Relaxed structures from a DFT study of the reaction Si-Si + H2 → Si-H + H-Si of one molecule with one Si-Si bond in hydrogenated amorphous silicon carbide (SiC:H) with 42% H (modelled as Si40C44H60)

They can include metastable forms, forms that only their symmetry keeps from distorting, and reference structures, such as a clean host or a free molecule. Many lattices were held, and may come from another functional. Learned potentials proposed many of the starting structures, and made any amorphous part.

A cell of the film with the gas or its products, at a minimum along the reaction's path (44 C, 62 H and 40 Si atoms), relaxed in r2SCAN+rVV10:
146
Lattice="11.4474 0.0899 0.2457 0.0923 10.924 -0.1013 0.2457 -0.1011 11.2469" pbc="T T T"
C 1.908 2.454 0.247
Si 9.541 3.369 0.202
Si 3.042 0.937 0.286
C 3.381 5.395 0.424
H 2.826 9.439 0.419
H 6.268 9.384 0.385
C 2.165 10.316 0.46
H 5.369 0.457 0.931
Si 5.145 5.878 0.922
C 9.457 5.042 1.027
C 8.608 8.067 0.983
Si 10.46 8.645 1.015
C 10.566 2.063 1.126
H 7.31 2.719 1.055
H 10.464 5.434 1.228
H 4.859 7.296 1.209
H 2.869 5.427 1.4
H 11.274 7.471 1.44
C 4.517 0.91 1.453
Si 9.537 0.541 1.567
H 4.831 1.885 1.828
Si 0.738 2.473 1.766
H 5.385 3.683 1.753
H 8.997 4.862 2.011
Si 1.226 10.331 2.063
H 7.115 9.992 2.162
C 10.802 10.097 2.18
H 4.307 0.27 2.319
C 5.614 4.632 2.264
H 7.231 1.037 2.414
H 0.706 3.806 2.426
H 6.704 4.624 2.398
H 2.082 8.042 2.38
H 5.454 8.155 2.612
Si 7.728 8.749 2.66
C 8.234 1.123 2.846
H 6.437 6.726 2.775
C 1.32 1.113 2.921
H 8.449 2.193 2.94
H 3.219 9.264 2.937
C 2.162 8.968 2.966
H 2.379 1.31 3.138
C 6.266 7.717 3.196
H 8.641 6.197 3.635
H 10.769 7.9 3.574
H 3.392 5.103 3.678
H 0.813 1.16 3.888
H 4.552 2.025 3.855
Si 4.761 4.548 3.919
Si 10.479 9.316 3.879
H 7.937 3.555 4.049
H 1.925 8.733 4.001
H 0.827 6.86 4.122
H 10.612 4.391 4.151
C 8.671 9.385 4.207
Si 8.274 0.413 4.593
H 10.56 1.482 4.602
C 4.657 2.799 4.62
H 5.043 9.918 4.636
C 8.754 6.28 4.725
Si 5.561 7.379 4.904
H 4.145 7.845 4.989
C 7.743 3.524 5.127
C 0.426 6.53 5.079
Si 10.449 5.453 5.195
C 5.603 5.569 5.24
H 0.934 9.969 5.192
H 2.058 2.12 5.341
C 9.833 1.359 5.41
Si 8.426 7.972 5.482
Si 6.202 2.531 5.633
Si 7.419 5.283 5.586
H 1.199 5.958 5.595
C 11.359 9.679 5.561
H 2.713 5.139 5.669
C 6.741 0.728 5.783
Si 3.287 2.714 5.925
Si 5.837 10.008 5.899
Si 9.226 3.012 6.141
C 6.658 8.231 6.147
H 8.179 9.95 6.297
C 3.088 4.487 6.459
Si 11.354 8.02 6.484
Si 10.391 10.942 6.558
C 10.258 4.563 6.848
Si 4.827 4.985 6.873
C 9.575 7.743 6.994
C 8.731 10.387 7.115
H 0.834 2.784 7.313
C 5.789 3.391 7.308
H 2.443 4.583 7.333
H 4.334 8.847 7.351
C 4.81 9.829 7.437
Si 7.55 0.908 7.487
C 7.618 5.68 7.469
H 1.67 6.894 7.548
C 3.567 1.849 7.593
H 4.014 10.545 7.593
H 2.977 0.942 7.687
C 8.486 2.517 7.703
Si 9.365 6.052 7.806
Si 6.567 7.26 7.846
C 0.951 7.691 7.776
H 3.999 7.021 8.009
H 1.553 8.585 7.989
H 2.98 2.603 8.138
C 4.9 6.406 8.125
Si 11.434 3.931 8.181
Si 7.322 3.951 8.151
Si 8.868 8.968 8.228
H 0.39 0.563 8.277
C 10.792 0.379 8.426
H 0.86 4.956 8.355
Si 5.146 2.174 8.588
H 1.415 1.972 8.728
Si 9.687 1.833 8.931
C 6.47 0.786 9.018
Si 5.888 9.945 8.971
H 2.022 10.149 9.016
H 1.825 1.5 9.15
H 4.849 5.991 9.141
C 7.258 8.589 9.133
H 2.64 4.123 9.461
C 9.907 6.315 9.656
Si 11.564 7.379 9.671
Si 10.178 10.065 9.681
C 10.826 3.033 9.811
H 10.387 5.351 9.902
H 3.787 0.718 10.135
H 4.995 9.69 10.128
H 1.073 6.438 10.196
H 6.625 6.353 10.166
Si 7.957 1.153 10.276
C 5.023 3.063 10.264
Si 1.254 10.243 10.293
Si 6.776 3.931 10.372
Si 0.526 1.719 10.6
C 11.391 9.005 10.581
Si 3.297 3.716 10.735
H 5.231 2.243 10.963
C 6.902 5.708 11.011
Si 7.849 9.067 11.024
H 3.188 6.123 11.099
C 8.931 10.663 11.054
C 7.935 2.748 11.278
Si 8.753 6.268 11.331

A cell of the film after the reaction (44 C, 62 H and 40 Si atoms), relaxed in r2SCAN+rVV10:
146
Lattice="11.4474 0.0899 0.2457 0.0923 10.924 -0.1013 0.2457 -0.1011 11.2469" pbc="T T T"
Si 2.964 1.032 0.173
C 1.913 2.611 0.187
H 6.334 9.504 0.338
C 3.389 5.49 0.446
C 2.225 10.345 0.448
H 3.109 9.752 0.737
H 5.312 0.649 0.886
C 10.613 2.106 1.024
H 7.323 2.753 1.033
C 9.449 5.084 1.003
Si 5.151 5.93 0.95
C 8.63 8.103 0.953
Si 10.503 8.636 0.998
H 10.455 5.475 1.203
H 4.899 7.357 1.213
C 4.414 1.032 1.391
H 2.869 5.491 1.417
Si 9.591 0.569 1.495
H 11.291 7.469 1.488
Si 0.755 2.541 1.72
H 4.657 2.005 1.822
H 5.368 3.724 1.753
H 8.986 4.906 1.986
Si 1.231 10.381 2.019
H 7.127 10.039 2.134
C 10.826 10.124 2.133
H 4.215 0.346 2.222
C 5.579 4.66 2.294
H 2.204 8.14 2.328
H 7.295 1.109 2.356
H 0.678 3.855 2.41
H 6.665 4.648 2.457
H 5.465 8.205 2.605
Si 7.739 8.796 2.635
C 8.296 1.169 2.797
H 6.446 6.773 2.76
C 1.33 1.172 2.865
H 8.53 2.236 2.901
C 2.162 9.036 2.964
H 2.386 1.364 3.101
H 3.197 9.391 3.069
C 6.277 7.763 3.185
H 10.75 7.945 3.546
H 8.592 6.241 3.59
H 3.329 5.109 3.699
H 0.809 1.235 3.825
Si 10.486 9.364 3.849
H 4.44 2.04 3.928
Si 4.699 4.562 3.944
H 7.877 3.557 4.024
H 0.788 6.882 4.034
H 1.838 8.723 3.953
H 10.546 4.416 4.082
C 8.677 9.434 4.181
Si 8.29 0.457 4.558
H 10.568 1.534 4.581
H 5.053 9.961 4.619
C 4.579 2.815 4.689
C 8.713 6.317 4.68
Si 5.551 7.417 4.886
C 0.395 6.547 4.993
H 4.14 7.902 4.955
C 7.7 3.547 5.105
Si 10.407 5.483 5.124
C 5.563 5.605 5.233
H 0.945 9.981 5.178
C 9.84 1.399 5.386
H 1.982 2.197 5.395
Si 8.411 8.012 5.447
Si 7.383 5.312 5.549
H 1.17 5.963 5.492
C 11.363 9.706 5.54
Si 6.166 2.551 5.639
H 2.678 5.197 5.733
C 6.756 0.76 5.764
Si 5.852 10.044 5.88
Si 3.203 2.765 6.027
Si 9.205 3.048 6.105
C 6.654 8.269 6.126
H 8.211 9.987 6.309
Si 11.332 8.019 6.428
C 3.062 4.551 6.524
Si 10.325 0.064 6.641
C 10.233 4.604 6.779
Si 4.817 5.031 6.886
C 9.556 7.771 6.948
C 8.762 10.439 7.122
H 0.816 2.804 7.306
C 5.758 3.409 7.316
H 4.306 8.939 7.34
H 2.452 4.68 7.417
C 7.588 5.701 7.424
C 4.831 9.896 7.421
Si 7.557 0.949 7.475
H 1.64 6.858 7.489
H 4.074 10.654 7.574
C 3.418 1.907 7.736
C 8.491 2.557 7.681
Si 9.328 6.076 7.746
C 0.901 7.632 7.728
H 2.903 0.948 7.808
Si 6.579 7.306 7.825
H 1.487 8.538 7.93
H 4.01 7.086 8.002
Si 7.309 3.978 8.134
Si 11.426 3.987 8.098
C 4.909 6.467 8.124
H 0.458 0.653 8.242
Si 8.928 9.007 8.219
H 2.766 2.578 8.324
H 0.835 5.021 8.269
C 10.863 0.441 8.396
Si 5.096 2.222 8.616
Si 9.721 1.88 8.896
C 6.474 0.833 9.01
H 2.122 10.027 8.995
Si 5.913 9.985 8.957
H 4.852 6.071 9.146
C 7.302 8.637 9.111
H 2.701 4.29 9.446
C 9.822 6.308 9.6
Si 11.493 7.276 9.618
C 10.806 3.165 9.742
Si 10.341 10.076 9.655
H 10.263 5.322 9.826
H 0.922 0.705 9.963
H 3.74 0.788 10.046
H 0.964 6.286 10.13
H 5.014 9.719 10.11
Si 7.999 1.183 10.245
H 6.6 6.393 10.188
H 2.654 8.042 10.157
C 5.032 3.139 10.273
Si 1.842 9.29 10.259
Si 6.781 3.975 10.36
Si 0.566 2.021 10.516
C 11.482 8.905 10.557
Si 3.33 3.847 10.718
H 5.213 2.334 10.995
C 6.893 5.74 11.023
Si 7.907 9.122 10.982
C 9.021 10.691 10.994
H 3.209 6.236 11.137
C 7.943 2.778 11.253
Si 8.734 6.302 11.305
Si 9.772 3.325 11.407

A cell of the film with the gas or its products, at a minimum along the reaction's path (44 C, 62 H and 40 Si atoms), relaxed in r2SCAN+rVV10:
146
Lattice="11.3069 0.6532 0.2007 0.643 11.8084 0.0345 0.1989 0.0314 11.1319" pbc="T T T"
Si 8.965 5.224 0.295
C 3.971 2.857 0.353
H 3.055 10.37 0.447
H 11.171 6.123 0.517
C 10.329 12.15 0.493
H 3.559 1.867 0.559
Si 9.097 2.114 0.743
C 7.172 2.243 0.719
H 1.657 6.084 0.661
Si 1.464 8.502 0.845
Si 5.713 5.412 0.893
H 5.436 6.881 0.895
C 10.863 9.247 1.007
Si 6.567 0.547 1.171
C 10.349 6.055 1.239
H 1.552 4.541 1.618
C 7.466 5.091 1.563
H 5.571 10.204 1.579
H 5.22 0.672 1.748
Si 3.991 4.035 1.791
C 8.204 8.206 1.802
Si 10.079 10.908 1.941
H 10.703 5.41 2.049
Si 10.089 7.793 1.987
H 3.034 0.991 2.128
Si 7.513 3.315 2.24
C 2.296 4.564 2.415
C 9.31 2.779 2.473
C 8.238 11.38 2.468
H 10.098 3.528 2.564
Si 7.581 6.605 2.633
C 2.16 8.505 2.571
C 5.645 9.924 2.64
H 5.049 9.012 2.72
H 2.751 9.415 2.733
H 2.82 7.648 2.751
H 2.301 5.554 2.878
Si 7.519 9.691 2.947
C 3.456 1.04 3.136
H 1.978 3.844 3.175
H 0.48 6.205 3.209
H 9.412 2.05 3.278
Si 4.627 2.554 3.402
H 5.347 5.838 3.448
C 6.543 2.454 3.542
H 8.698 6.388 3.602
H 5.443 7.588 3.591
C 6.023 6.674 3.683
C 11.024 7.588 3.724
C 10.917 10.665 3.691
H 2.602 1.231 3.811
Si 0.731 8.533 3.751
Si 4.873 11.239 3.771
H 11.531 11.553 3.935
Si 7.122 0.704 3.993
H 8.066 4.831 4.509
H 3.833 10.518 4.569
C 8.076 9.603 4.846
C 6.194 11.859 4.902
H 9.316 1.28 5.11
H 1.275 4.693 5.083
H 3.462 8.12 5.119
H 1.272 8.697 5.127
C 4.518 3.086 5.17
Si 6.406 3.289 5.208
Si 9.668 10.655 5.159
C 8.483 0.591 5.296
H 1.196 2.954 5.356
C 7.472 4.794 5.439
Si 6.642 6.46 5.42
H 3.787 7.508 5.396
Si 10.434 7.138 5.559
C 1.489 3.906 5.819
Si 8.327 7.993 5.783
Si 4.931 1.408 6.003
Si 6.754 10.457 5.972
H 9.498 3.306 6.079
H 2.587 0.851 6.219
Si 3.312 3.99 6.215
H 5.669 9.46 6.228
H 3.626 5.44 6.331
H 11.54 7.826 6.276
H 5.559 6.58 6.425
C 6.555 2.087 6.597
Si 8.821 4.484 6.702
C 3.442 0.71 6.895
C 10.232 10.297 6.942
C 10.161 5.784 7.021
H 10.942 9.467 6.953
H 0.794 11.688 6.956
Si 7.806 0.811 7.051
H 4.186 11.441 7.074
H 11.142 2.482 7.226
Si 0.404 4.157 7.342
H 2.644 7.973 7.443
H 3.469 3.425 7.576
C 7.444 11.118 7.629
H 5.532 4.277 7.745
C 8.363 8.117 7.656
H 3.171 1.159 7.852
Si 6.445 3.135 8.02
Si 11.075 11.622 7.959
C 11.133 3.12 8.113
H 7.384 7.886 8.089
Si 8.759 9.829 8.081
H 11.512 8.417 8.186
C 8.088 3.961 8.338
H 6.567 6.224 8.269
Si 9.665 6.988 8.5
C 2.766 7.877 8.533
H 3.213 10.583 8.479
C 9.03 0.964 8.627
H 0.589 2.045 8.583
H 3.826 7.638 8.712
C 1.43 4.805 8.831
H 2.336 4.19 8.877
H 4.615 2.163 8.97
Si 9.485 2.875 9
C 11.22 7.882 9.102
C 5.672 1.96 9.205
Si 2.386 9.611 9.217
Si 6.487 11.903 9.157
Si 7.323 5.433 9.261
Si 1.615 6.605 9.31
H 5.141 11.283 9.254
C 11.893 10.762 9.378
H 0.82 4.46 9.687
H 5.039 4.882 9.829
C 9.145 9.747 9.923
C 8.647 6.501 10.082
H 0.897 0.749 10.246
Si 10.874 9.348 10.184
C 5.997 4.711 10.344
Si 9.195 11.613 10.254
H 3.612 3.294 10.627
H 6.734 8.507 10.645
Si 0.932 11.236 10.616
C 7.377 11.548 10.731
Si 5.929 2.859 10.784
C 9.827 3.531 10.758
H 10.923 3.623 10.847
Si 8.187 8.296 10.914
H 7.192 10.491 10.926
C 2.139 6.912 11.107
H 3.244 6.913 11.099
C 2.347 10.039 11.084

A cell of the film with the gas or its products, at a minimum along the reaction's path (44 C, 62 H and 40 Si atoms), relaxed in r2SCAN+rVV10:
146
Lattice="11.3069 0.6532 0.2007 0.643 11.8084 0.0345 0.1989 0.0314 11.1319" pbc="T T T"
H 3.029 6.9 0.068
H 1.296 4.062 0.308
Si 8.88 5.293 0.374
C 4.053 2.774 0.458
H 3.077 10.405 0.537
H 11.059 6.189 0.601
C 10.364 12.206 0.598
H 3.734 1.766 0.723
H 1.602 6.149 0.732
Si 9.14 2.179 0.841
C 7.225 2.292 0.829
Si 5.566 5.469 0.945
H 5.367 6.953 0.915
Si 1.472 8.541 0.92
C 10.868 9.299 1.101
Si 6.626 0.604 1.292
C 1.688 4.025 1.322
C 10.236 6.141 1.32
Si 3.544 4.167 1.612
C 7.354 5.155 1.645
H 1.523 3.001 1.7
H 5.56 10.284 1.689
H 5.293 0.732 1.893
C 8.169 8.29 1.887
H 1.129 4.689 1.976
Si 10.117 10.956 2.049
H 10.569 5.487 2.126
Si 10.051 7.862 2.076
H 3.081 1.149 2.23
Si 7.557 3.388 2.332
H 5.096 3.63 2.408
C 9.374 2.896 2.547
H 10.176 3.633 2.584
C 2.181 8.483 2.639
C 8.285 11.433 2.585
Si 7.517 6.684 2.694
H 2.778 7.575 2.805
H 2.829 9.349 2.821
C 5.646 10.033 2.756
H 5.049 9.126 2.868
Si 7.52 9.767 3.047
H 3.304 4.281 3.101
C 3.542 1.213 3.215
H 0.47 6.223 3.279
H 9.474 2.213 3.393
Si 4.812 2.614 3.488
H 5.294 5.911 3.518
H 8.646 6.459 3.647
C 6.697 2.474 3.68
H 5.379 7.653 3.707
C 5.973 6.742 3.761
C 11.022 7.619 3.799
Si 0.767 8.542 3.835
C 10.955 10.687 3.803
H 2.725 1.463 3.915
Si 4.894 11.375 3.866
Si 7.191 0.742 4.122
H 11.571 11.57 4.058
H 8.13 4.952 4.595
H 3.792 10.708 4.628
H 1.014 4.219 4.928
C 8.071 9.674 4.949
H 3.331 5.697 4.954
C 6.202 11.965 5.026
H 9.36 1.315 5.221
C 4.609 3.262 5.194
H 1.349 8.671 5.2
Si 6.507 3.375 5.295
Si 9.699 10.684 5.269
C 8.536 0.62 5.421
C 7.526 4.894 5.515
Si 6.61 6.517 5.494
Si 10.413 7.193 5.629
H 1.524 2.745 5.712
C 1.527 3.838 5.824
Si 3.31 4.458 5.785
Si 8.298 8.049 5.865
Si 4.954 1.575 6.088
Si 6.749 10.54 6.08
H 9.497 3.358 6.173
H 2.665 0.799 6.34
H 5.652 9.55 6.324
H 11.478 7.932 6.352
H 5.505 6.568 6.485
C 6.603 2.17 6.681
Si 8.847 4.555 6.789
C 3.443 1.084 7.06
C 10.204 5.838 7.089
H 10.971 9.512 7.081
C 10.257 10.336 7.051
H 0.808 11.741 7.055
Si 7.828 0.869 7.153
H 3.662 4.912 7.152
H 11.134 2.527 7.328
Si 0.458 4.197 7.359
H 2.681 8.026 7.514
H 3.588 0.221 7.712
H 3.046 1.909 7.662
C 8.371 8.161 7.739
C 7.464 11.173 7.731
H 5.494 4.283 7.852
Si 6.463 3.192 8.115
Si 11.087 11.677 8.059
C 11.136 3.192 8.195
H 7.396 7.933 8.184
Si 8.776 9.873 8.17
H 11.507 8.441 8.275
C 8.091 4.048 8.419
H 6.507 6.281 8.354
H 3.215 10.635 8.538
Si 9.672 7.028 8.585
C 2.783 7.931 8.607
C 9.046 1.029 8.729
H 0.586 2.117 8.675
H 2.454 4.279 8.825
C 1.515 4.851 8.821
H 3.838 7.687 8.802
H 4.668 2.183 9.085
Si 9.487 2.956 9.091
C 11.227 7.911 9.199
C 5.731 1.995 9.301
Si 7.286 5.502 9.341
Si 2.401 9.66 9.297
Si 6.532 11.944 9.273
Si 1.634 6.645 9.368
H 5.188 11.317 9.386
C 11.905 10.808 9.473
H 0.926 4.445 9.664
H 5.022 4.833 9.868
C 9.159 9.801 10.009
C 8.606 6.57 10.155
H 0.921 0.795 10.325
Si 10.885 9.389 10.277
C 5.969 4.737 10.423
Si 9.226 11.669 10.358
H 3.66 3.041 10.687
H 6.723 8.597 10.715
Si 0.956 11.284 10.707
C 9.809 3.613 10.846
Si 5.986 2.887 10.891
H 10.899 3.759 10.932
C 7.412 11.599 10.856
Si 8.171 8.37 10.993
H 7.227 10.545 11.061
C 2.123 6.956 11.171
C 2.368 10.083 11.168

A cell of the film after the reaction (44 C, 62 H and 40 Si atoms), relaxed in r2SCAN+rVV10:
146
Lattice="11.3069 0.6532 0.2007 0.643 11.8084 0.0345 0.1989 0.0314 11.1319" pbc="T T T"
C 1.875 6.967 0.055
H 2.976 6.967 0.076
Si 8.928 5.258 0.361
C 4.093 2.648 0.48
H 3.049 10.43 0.54
H 11.132 6.138 0.606
C 10.342 12.185 0.583
C 7.205 2.247 0.806
Si 9.116 2.15 0.834
H 1.575 6.181 0.75
H 5.51 6.959 0.775
Si 5.676 5.474 0.859
Si 1.436 8.572 0.926
Si 3.6 4.331 1.074
C 10.841 9.298 1.094
H 4.052 1.85 1.204
Si 6.599 0.559 1.272
C 10.298 6.095 1.317
C 7.404 5.122 1.616
H 1.232 4.234 1.653
H 5.534 10.241 1.683
H 5.28 0.646 1.916
C 8.176 8.249 1.864
Si 10.091 10.94 2.035
H 10.628 5.458 2.143
Si 10.062 7.836 2.061
H 2.91 1.099 2.321
Si 7.5 3.353 2.305
C 2.139 4.363 2.251
C 9.307 2.842 2.559
C 2.16 8.516 2.638
C 8.259 11.406 2.567
H 10.091 3.593 2.656
H 4.46 3.761 2.707
Si 7.535 6.646 2.676
C 5.629 9.981 2.748
H 2.063 5.301 2.806
H 2.787 7.627 2.789
H 2.782 9.399 2.825
H 5.043 9.067 2.854
H 2.17 3.549 2.979
Si 7.508 9.732 3.03
C 3.43 1.123 3.282
H 0.454 6.221 3.276
H 9.4 2.124 3.376
H 5.327 5.835 3.477
C 6.547 2.484 3.619
Si 4.65 2.574 3.56
H 8.654 6.425 3.642
H 5.364 7.582 3.65
C 5.978 6.687 3.723
C 11.011 7.618 3.792
Si 0.746 8.544 3.832
C 10.934 10.684 3.786
Si 4.856 11.299 3.876
H 2.641 1.305 4.033
H 11.545 11.57 4.041
Si 7.119 0.736 4.089
H 8.08 4.889 4.554
H 3.8 10.585 4.66
H 3.326 5.574 4.811
C 8.059 9.644 4.929
H 0.976 4.2 4.975
C 6.164 11.929 5.017
H 9.319 1.306 5.185
H 1.322 8.674 5.199
Si 9.671 10.679 5.238
C 4.538 3.184 5.291
Si 6.438 3.343 5.281
C 8.49 0.615 5.376
C 7.498 4.846 5.49
Si 6.604 6.483 5.466
Si 10.408 7.177 5.618
H 1.518 2.733 5.752
Si 3.283 4.444 5.79
C 1.508 3.826 5.861
Si 8.289 8.02 5.85
Si 4.925 1.513 6.129
H 9.534 3.353 6.099
Si 6.739 10.506 6.061
H 2.646 0.743 6.347
H 11.471 7.917 6.343
H 5.649 9.509 6.313
H 5.492 6.548 6.449
C 6.589 2.13 6.655
Si 8.857 4.522 6.741
H 10.955 9.505 7.031
C 10.24 10.329 7.02
H 0.799 11.723 7.038
Si 7.816 0.84 7.129
C 3.429 0.959 7.086
H 3.638 5.054 7.094
C 10.198 5.818 7.073
H 11.138 2.52 7.307
Si 0.445 4.181 7.39
H 2.696 8.005 7.531
C 8.366 8.14 7.723
C 7.454 11.144 7.708
H 4.212 11.852 7.693
H 3.038 1.733 7.755
H 5.512 4.262 7.808
Si 11.079 11.654 8.039
Si 6.477 3.168 8.08
Si 8.769 9.853 8.149
C 11.137 3.162 8.192
H 7.394 7.915 8.175
H 6.565 6.241 8.313
H 11.517 8.44 8.257
C 8.12 4.001 8.369
H 3.211 10.612 8.543
Si 9.678 7.013 8.563
C 2.783 7.913 8.626
C 9.036 0.998 8.708
H 0.593 2.08 8.657
H 2.483 4.31 8.78
C 1.518 4.831 8.846
H 3.836 7.669 8.835
H 4.684 2.178 9.045
Si 9.492 2.914 9.072
C 11.225 7.905 9.175
Si 6.519 11.915 9.244
C 5.743 1.966 9.255
Si 7.344 5.456 9.295
Si 2.393 9.646 9.303
Si 1.622 6.634 9.382
H 5.174 11.294 9.367
C 11.897 10.792 9.458
H 1.02 4.384 9.726
H 5.101 4.815 9.817
C 9.152 9.78 9.988
C 8.64 6.534 10.139
H 0.881 0.795 10.298
Si 10.877 9.376 10.26
Si 9.208 11.645 10.34
C 6.047 4.679 10.361
H 6.735 8.565 10.676
Si 0.932 11.28 10.688
H 3.611 2.391 10.802
Si 5.997 2.842 10.845
C 9.815 3.57 10.835
C 7.39 11.566 10.831
H 10.909 3.693 10.912
H 3.288 4.912 10.922
Si 8.179 8.337 10.969
H 7.205 10.51 11.025
C 2.347 10.099 11.166

A cell of the film with the gas or its products, at a minimum along the reaction's path (44 C, 62 H and 40 Si atoms), relaxed in r2SCAN+rVV10:
146
Lattice="10.943 0.0954 0.0464 0.0958 11.2304 -0.11 0.0471 -0.1086 11.5707" pbc="T T T"
C 7.871 3.949 0.021
Si 8.375 5.742 0.003
H 0.731 7.316 -0.021
H 7.893 10.876 -0.001
H 3.056 1.063 0.132
H 7.141 7.884 0.066
C 6.865 6.826 0.178
H 5.596 10.997 0.199
Si 4.012 4.334 0.336
H 10.059 9.669 0.36
C 10.844 10.417 0.52
Si 1.575 9.504 0.662
Si 3.056 6.86 0.802
C 1.379 7.658 0.791
H 2.771 3.825 0.996
H 10.59 5.919 1.028
C 4.472 8.051 1.121
C 9.574 5.897 1.438
H 10.597 10.985 1.427
C 6.992 1.779 1.467
H 6.041 1.236 1.572
Si 6.913 3.696 1.642
C 5.331 4.804 1.631
H 0.336 2.848 1.748
Si 5.811 6.734 1.689
H 0.896 7.377 1.729
C 10.18 2.961 1.77
H 9.42 6.865 1.915
H 7.955 10.022 1.92
H 2.89 11.171 1.911
H 2.984 5.923 1.96
C 2.499 10.171 2.14
H 7.596 1.406 2.309
H 9.834 2.056 2.285
H 7.453 9.882 2.456
H 4.847 4.509 2.57
Si 3.858 8.98 2.603
Si 9.551 4.495 2.679
H 10.161 8.507 2.698
H 7.656 7.62 2.979
H 1.835 10.289 3.006
C 7.783 4.218 3.263
C 6.704 7.186 3.331
H 3.155 7.86 3.332
H 4.652 1.082 3.354
C 10.396 8.189 3.717
H 9.33 0.153 3.798
H 10.483 4.783 3.809
H 10.204 7.121 3.825
H 0.534 8.242 3.815
H 7.818 3.317 3.903
C 4.987 9.665 3.876
H 0.158 10.862 3.941
H 4.623 5.571 3.957
H 2.148 1.407 4.092
H 5.324 2.744 4.272
Si 7.018 5.635 4.316
H 7.525 0.421 4.372
Si 5.096 0.205 4.466
C 10.111 11.012 4.458
Si 6.206 8.498 4.645
C 5.193 5.358 4.871
H 2.654 3.681 5.035
Si 9.6 9.296 4.972
C 6.783 0.611 5.155
H 9.247 5.791 5.195
H 2.91 6.632 5.34
H 2.466 9.021 5.253
H 6.851 1.671 5.406
Si 4.973 3.61 5.416
Si 3.873 9.492 5.42
Si 2.499 1.389 5.543
C 7.772 9.125 5.47
H 9.813 2.285 5.578
C 8.291 5.945 5.715
H 0.985 5.76 5.804
C 3.831 0.123 5.873
C 3.134 3.171 5.9
Si 10.145 0.91 6.044
Si 4.217 6.466 6.042
H 0.284 4.166 6.051
H 1.314 10.835 6.071
C 5 8.146 6.189
C 1.039 0.658 6.482
Si 7.408 10.737 6.479
C 0.811 4.984 6.559
Si 8.41 7.714 6.592
H 0.102 8.007 6.675
C 10.103 8.657 6.677
C 6.258 3.651 6.782
Si 7.93 4.548 7.014
H 6.49 2.647 7.145
Si 2.416 4.318 7.273
H 0.14 5.385 7.326
C 8.943 0.278 7.417
H 9.995 3.085 7.379
H 5.299 1.617 7.474
Si 4.517 0.388 7.561
C 3.811 5.555 7.635
C 5.974 10.386 7.782
Si 5.732 8.485 7.912
C 9.095 3.289 7.969
H 1.371 7.095 7.957
H 2.808 9.421 8.007
Si 5.126 4.297 8.149
Si 9.923 9.979 8.058
C 7.461 7.757 8.22
Si 1.366 0.639 8.312
Si 8.671 1.616 8.819
H 0.525 1.749 8.797
H 9.486 3.9 8.79
Si 7.723 5.96 8.77
C 3.215 0.856 8.897
C 2.147 3.681 9.032
C 1.681 7.307 8.984
C 0.514 10.415 8.978
H 1.22 3.151 9.221
Si 3.405 6.563 9.188
Si 1.879 9.152 9.174
Si 3.733 2.7 9.302
Si 8.189 9.147 9.379
C 6.272 4.926 9.46
C 4.844 7.767 9.454
Si 6.548 10.897 9.472
H 0.949 6.836 9.645
C 7.027 1.482 9.746
H 2.102 4.583 9.652
H 10.005 5.35 9.697
C 9.195 6.042 9.931
H 9.615 7.051 9.911
Si 6.532 3.271 10.365
Si 5.571 6.302 10.467
Si 3.454 0.035 10.598
C 9.528 1.414 10.582
Si 10.928 0.22 10.746
H 8.631 8.647 10.704
C 2.722 9.605 10.742
C 5.277 10.553 10.792
C 4.764 2.867 10.898
H 10.634 3.923 10.938
C 3.781 5.787 10.915
H 1.2 0.952 10.965
Si 4.465 8.866 10.965
Si 7.865 0.993 11.405
H 4.763 1.975 11.53
Si 9.65 3 11.558
